Relaxed structures from a DFT study of these cases:
- O in place of one Ru atom in the top plane of the Ru(0001) surface
- O in place of one Ru atom 2.1 Å below the Ru(0001) surface
- O in place of one Ru atom 4.2 Å below the Ru(0001) surface

They can include metastable forms, forms that only their symmetry keeps from distorting, and reference structures, such as a clean host or a free molecule. Many lattices were held, and may come from another functional. Learned potentials proposed many of the starting structures, and made any amorphous part.

A slab (1 O and 53 Ru atoms), relaxed in rev-vdW-DF2 with the first 18 atoms held:
54
Lattice="8.127 0 0 -4.0635 7.0382 0 0 0 24.2" pbc="T T F"
Ru 0 1.564 5.5
Ru 2.709 1.564 5.5
Ru 5.418 1.564 5.5
Ru -1.355 3.91 5.5
Ru 1.354 3.91 5.5
Ru 4.064 3.91 5.5
Ru -2.709 6.256 5.5
Ru 0 6.256 5.5
Ru 2.709 6.256 5.5
Ru 1.355 0.782 7.637
Ru 4.064 0.782 7.637
Ru 6.772 0.782 7.637
Ru 0 3.128 7.637
Ru 2.709 3.128 7.637
Ru 5.418 3.128 7.637
Ru -1.355 5.474 7.637
Ru 1.355 5.474 7.637
Ru 4.064 5.474 7.637
Ru -1.354 3.91 9.745
Ru 0.001 1.563 9.767
Ru 2.707 1.563 9.766
Ru 5.415 1.566 9.753
Ru 1.355 3.907 9.756
Ru 4.064 3.907 9.753
Ru -2.709 6.257 9.767
Ru -0.003 6.258 9.756
Ru 2.708 6.256 9.752
Ru 1.346 0.777 11.931
Ru 4.07 0.781 11.922
Ru 6.761 0.781 11.909
Ru -0.005 3.128 11.917
Ru 2.712 3.134 11.922
Ru 5.413 3.125 11.927
Ru -1.357 5.469 11.917
Ru 1.348 5.471 11.914
Ru 4.057 5.463 11.91
Ru 2.715 1.568 14.044
Ru -1.374 3.899 14.02
Ru 2.7 6.251 14.042
Ru -0.006 1.571 14.065
Ru 5.418 1.601 14.07
Ru 1.35 3.895 14.061
Ru 4.096 3.891 14.071
Ru -2.705 6.247 14.064
Ru -0.016 6.259 14.06
Ru 6.779 0.713 16.093
Ru 1.335 0.77 16.119
Ru 4.041 0.751 16.097
Ru 2.67 3.123 16.098
Ru 1.393 5.496 16.075
Ru 4.008 5.515 16.093
Ru 0.087 3.109 16.163
Ru -1.327 5.56 16.163
O -1.169 4.017 17.268

A slab (1 O and 53 Ru atoms), relaxed in rev-vdW-DF2 with the first 18 atoms held:
54
Lattice="8.127 0 0 -4.0635 7.0382 0 0 0 24.2" pbc="T T F"
Ru 0 1.564 5.5
Ru 2.709 1.564 5.5
Ru 5.418 1.564 5.5
Ru -1.355 3.91 5.5
Ru 1.354 3.91 5.5
Ru 4.064 3.91 5.5
Ru -2.709 6.256 5.5
Ru 0 6.256 5.5
Ru 2.709 6.256 5.5
Ru 1.355 0.782 7.637
Ru 4.064 0.782 7.637
Ru 6.772 0.782 7.637
Ru 0 3.128 7.637
Ru 2.709 3.128 7.637
Ru 5.418 3.128 7.637
Ru -1.355 5.474 7.637
Ru 1.355 5.474 7.637
Ru 4.064 5.474 7.637
Ru 0.001 1.562 9.769
Ru 2.709 1.562 9.769
Ru 5.418 1.566 9.753
Ru -1.358 3.912 9.756
Ru 1.354 3.907 9.754
Ru 4.067 3.912 9.756
Ru -2.709 6.25 9.769
Ru -0.004 6.257 9.752
Ru 2.713 6.257 9.752
Ru 1.355 0.782 11.928
Ru 4.071 0.785 11.911
Ru 6.765 0.785 11.911
Ru -0.011 3.127 11.916
Ru 2.72 3.127 11.915
Ru 5.418 3.119 11.942
Ru -1.351 5.468 11.93
Ru 1.355 5.461 11.907
Ru 4.06 5.468 11.93
Ru 1.354 3.904 14.036
Ru 0.013 6.247 14.026
Ru 2.696 6.247 14.026
Ru -0.014 1.553 14.058
Ru 2.723 1.554 14.057
Ru 5.418 1.586 14.094
Ru -1.376 3.903 14.068
Ru 4.085 3.903 14.068
Ru -2.709 6.245 14.053
Ru 4.035 0.679 16.091
Ru 6.8 0.679 16.091
Ru 1.354 0.832 16.107
Ru 0.075 3.11 16.09
Ru 2.634 3.11 16.09
Ru 1.354 5.447 16.073
Ru -1.34 5.476 16.2
Ru 4.048 5.477 16.2
O -2.709 4.855 17.375

A slab (1 O and 53 Ru atoms), relaxed in rev-vdW-DF2 with the first 18 atoms held:
54
Lattice="8.127 0 0 -4.0635 7.0382 0 0 0 24.2" pbc="T T F"
Ru 0 1.564 5.5
Ru 2.709 1.564 5.5
Ru 5.418 1.564 5.5
Ru -1.355 3.91 5.5
Ru 1.354 3.91 5.5
Ru 4.064 3.91 5.5
Ru -2.709 6.256 5.5
Ru 0 6.256 5.5
Ru 2.709 6.256 5.5
Ru 1.355 0.782 7.637
Ru 4.064 0.782 7.637
Ru 6.772 0.782 7.637
Ru 0 3.128 7.637
Ru 2.709 3.128 7.637
Ru 5.418 3.128 7.637
Ru -1.355 5.474 7.637
Ru 1.355 5.474 7.637
Ru 4.064 5.474 7.637
Ru 5.418 1.564 9.743
Ru 1.354 3.91 9.747
Ru -2.709 6.256 9.736
Ru -0.001 1.563 9.764
Ru 2.709 1.564 9.764
Ru -1.355 3.909 9.765
Ru 4.064 3.91 9.764
Ru 0 6.257 9.764
Ru 2.709 6.257 9.764
Ru 1.354 0.779 11.922
Ru 4.021 0.758 11.93
Ru 6.814 0.758 11.93
Ru 0.013 3.136 11.929
Ru 2.695 3.136 11.929
Ru 5.418 3.177 11.931
Ru -1.357 5.476 11.923
Ru 1.354 5.459 11.928
Ru 4.066 5.476 11.922
O 5.417 1.565 13.074
Ru 0.04 1.57 14.079
Ru 2.668 1.57 14.079
Ru -1.331 3.945 14.079
Ru 1.354 3.911 14.081
Ru 4.039 3.944 14.078
Ru -0.017 6.22 14.078
Ru 2.724 6.22 14.078
Ru -2.71 6.258 14.088
Ru 4.088 0.798 16.045
Ru 6.746 0.798 16.044
Ru 5.417 3.101 16.045
Ru 0.006 3.134 16.122
Ru 2.701 3.134 16.122
Ru 1.353 5.468 16.122
Ru 1.353 0.786 16.151
Ru -1.354 5.475 16.151
Ru 4.06 5.475 16.151

A slab (1 O and 53 Ru atoms), relaxed in rev-vdW-DF2 with the first 18 atoms held:
54
Lattice="8.127 0 0 -4.0635 7.0382 0 0 0 24.2" pbc="T T F"
Ru 0 1.564 5.5
Ru 2.709 1.564 5.5
Ru 5.418 1.564 5.5
Ru -1.355 3.91 5.5
Ru 1.354 3.91 5.5
Ru 4.064 3.91 5.5
Ru -2.709 6.256 5.5
Ru 0 6.256 5.5
Ru 2.709 6.256 5.5
Ru 1.355 0.782 7.637
Ru 4.064 0.782 7.637
Ru 6.772 0.782 7.637
Ru 0 3.128 7.637
Ru 2.709 3.128 7.637
Ru 5.418 3.128 7.637
Ru -1.355 5.474 7.637
Ru 1.355 5.474 7.637
Ru 4.064 5.474 7.637
Ru -0.003 1.561 9.753
Ru 2.712 1.561 9.753
Ru 5.418 1.563 9.784
Ru -1.358 3.908 9.752
Ru 1.354 3.91 9.755
Ru 4.068 3.908 9.752
Ru -2.709 6.256 9.753
Ru -0.001 6.26 9.752
Ru 2.71 6.26 9.752
Ru 1.355 0.778 11.908
Ru 4.083 0.792 11.927
Ru 6.754 0.792 11.927
Ru -0.003 3.126 11.911
Ru 2.712 3.126 11.91
Ru 5.418 3.105 11.927
Ru -1.359 5.476 11.907
Ru 1.354 5.477 11.911
Ru 4.067 5.475 11.908
Ru 0.033 1.568 14.035
Ru 2.676 1.568 14.036
Ru -1.334 3.935 14.034
Ru 1.354 3.909 14.045
Ru 4.042 3.935 14.035
Ru -0.013 6.224 14.035
Ru 2.721 6.224 14.035
Ru -2.709 6.255 14.055
O 5.418 1.562 15.078
Ru 3.994 0.74 16.139
Ru 6.842 0.741 16.14
Ru 1.354 0.785 16.113
Ru 0.022 3.14 16.098
Ru 2.685 3.14 16.098
Ru 5.418 3.207 16.139
Ru 1.354 5.447 16.098
Ru -1.352 5.471 16.112
Ru 4.06 5.471 16.113

A slab (1 O and 53 Ru atoms), relaxed in rev-vdW-DF2 with the first 18 atoms held:
54
Lattice="8.127 0 0 -4.0635 7.0382 0 0 0 24.2" pbc="T T F"
Ru 0 1.564 5.5
Ru 2.709 1.564 5.5
Ru 5.418 1.564 5.5
Ru -1.355 3.91 5.5
Ru 1.354 3.91 5.5
Ru 4.064 3.91 5.5
Ru -2.709 6.256 5.5
Ru 0 6.256 5.5
Ru 2.709 6.256 5.5
Ru 1.355 0.782 7.637
Ru 4.064 0.782 7.637
Ru 6.772 0.782 7.637
Ru 0 3.128 7.637
Ru 2.709 3.128 7.637
Ru 5.418 3.128 7.637
Ru -1.355 5.474 7.637
Ru 1.355 5.474 7.637
Ru 4.064 5.474 7.637
Ru 2.709 1.51 9.762
Ru -0.009 1.558 9.759
Ru 5.427 1.558 9.759
Ru -1.355 3.903 9.757
Ru 1.308 3.937 9.762
Ru 4.11 3.937 9.762
Ru -2.714 6.259 9.757
Ru 0.005 6.259 9.757
Ru 2.709 6.266 9.759
O 2.709 3.128 10.936
Ru 1.328 0.737 11.937
Ru 4.09 0.737 11.937
Ru 6.772 0.782 11.933
Ru -0.052 3.127 11.937
Ru 5.47 3.127 11.937
Ru -1.355 5.474 11.933
Ru 1.329 5.519 11.937
Ru 4.089 5.519 11.937
Ru 2.709 1.594 14.049
Ru 1.38 3.895 14.049
Ru 4.037 3.894 14.049
Ru 0.005 1.567 14.061
Ru 5.412 1.567 14.061
Ru -1.355 3.916 14.076
Ru 2.708 6.249 14.061
Ru -2.704 6.253 14.076
Ru -0.006 6.253 14.076
Ru 1.366 0.788 16.11
Ru 4.051 0.788 16.109
Ru 6.772 0.782 16.112
Ru 0.011 3.135 16.11
Ru 2.708 3.128 16.11
Ru 5.406 3.135 16.109
Ru -1.355 5.474 16.124
Ru 1.353 5.46 16.11
Ru 4.064 5.46 16.109

A slab (1 O and 53 Ru atoms), relaxed in rev-vdW-DF2 with the first 18 atoms held:
54
Lattice="8.127 0 0 -4.0635 7.0382 0 0 0 24.2" pbc="T T F"
Ru 0 1.564 5.5
Ru 2.709 1.564 5.5
Ru 5.418 1.564 5.5
Ru -1.355 3.91 5.5
Ru 1.354 3.91 5.5
Ru 4.064 3.91 5.5
Ru -2.709 6.256 5.5
Ru 0 6.256 5.5
Ru 2.709 6.256 5.5
Ru 1.355 0.782 7.637
Ru 4.064 0.782 7.637
Ru 6.772 0.782 7.637
Ru 0 3.128 7.637
Ru 2.709 3.128 7.637
Ru 5.418 3.128 7.637
Ru -1.355 5.474 7.637
Ru 1.355 5.474 7.637
Ru 4.064 5.474 7.637
Ru 5.412 1.55 9.75
Ru 2.695 1.564 9.732
Ru 1.347 3.898 9.732
Ru 4.028 3.89 9.723
Ru -0.008 6.251 9.743
Ru 2.694 6.258 9.75
Ru 0.008 1.569 9.763
Ru -1.346 3.914 9.758
Ru -2.701 6.261 9.758
O 3.525 3.599 11.667
Ru 4.086 0.737 11.93
Ru 1.369 0.801 11.923
Ru 6.781 0.787 11.924
Ru 0.024 3.131 11.923
Ru -1.327 5.49 11.927
Ru 1.327 5.515 11.93
Ru 5.459 3.107 11.952
Ru 4.067 5.52 11.952
Ru 0.02 1.575 14.047
Ru 2.715 1.594 14.075
Ru 5.42 1.561 14.066
Ru -1.333 3.919 14.056
Ru 1.384 3.899 14.074
Ru 4.054 3.904 14.094
Ru -2.69 6.27 14.055
Ru 0.004 6.258 14.081
Ru 2.708 6.259 14.066
Ru 1.376 0.79 16.111
Ru 4.066 0.796 16.121
Ru 6.793 0.794 16.118
Ru 0.018 3.141 16.111
Ru 2.719 3.133 16.128
Ru 5.424 3.142 16.115
Ru -1.348 5.477 16.12
Ru 1.369 5.468 16.12
Ru 4.079 5.472 16.114
